Relaxed point defects in Sc2Co3Si5 (C2/c)

Each is one defect in a periodic cell, named by the atoms that it adds and removes. Nearby atoms may have rearranged, and its site needn't be the most stable one. Unless it was free, the lattice is the bulk crystal's, which may come from another functional.

One interstitial H atom (Co12HSc8Si20), relaxed in r2SCAN with the lattice free:
41
Lattice="2.4951 0.0054 -4.7063 -7.8864 0.0114 -4.6854 -0.0066 11.1547 -0.0166" pbc="T T T"
Co -4.707 9.611 -8.799
Si -4.104 4.582 -8.618
Sc -3.57 1.496 -8.27
Si -6.014 0.171 -8.203
Si -5.991 3.042 -8.217
Co -0.764 7.133 -6.465
Co -5.944 1.569 -6.424
Si -5.308 6.679 -6.257
Si -0.096 1.06 -6.231
Sc 0.373 4.013 -5.971
Sc -4.812 9.598 -5.957
Si -2.073 2.531 -5.883
Sc -4.499 4.059 -5.888
Si -2.058 5.412 -5.89
Co -7.256 5.557 -5.867
Si -7.264 8.137 -5.874
Si -2.064 8.811 -5.882
Si -7.259 10.998 -5.873
Co -2.062 11.122 -5.886
Si -4.013 1.068 -5.486
Co -3.369 7.131 -5.321
H -5.228 3.262 -4.182
Co -2.012 4.008 -4.116
Si -1.363 10.085 -3.912
Sc -0.87 7.144 -3.615
Co -3.315 0.035 -3.519
Si -3.252 2.322 -3.472
Co 1.843 5.63 -3.538
Si -3.311 5.74 -3.541
Sc -5.759 7.157 -3.451
Si 1.869 7.93 -3.545
Si -3.309 8.606 -3.537
Sc -0.552 1.556 -3.437
Si -0.089 4.504 -3.165
Si -5.266 10.06 -3.148
Co -4.631 4.001 -2.99
Co 0.563 9.598 -2.969
Si 0.617 3.235 -1.211
Sc -1.819 9.581 -1.111
Si -1.332 6.649 -0.813
Co -0.663 1.558 -0.591
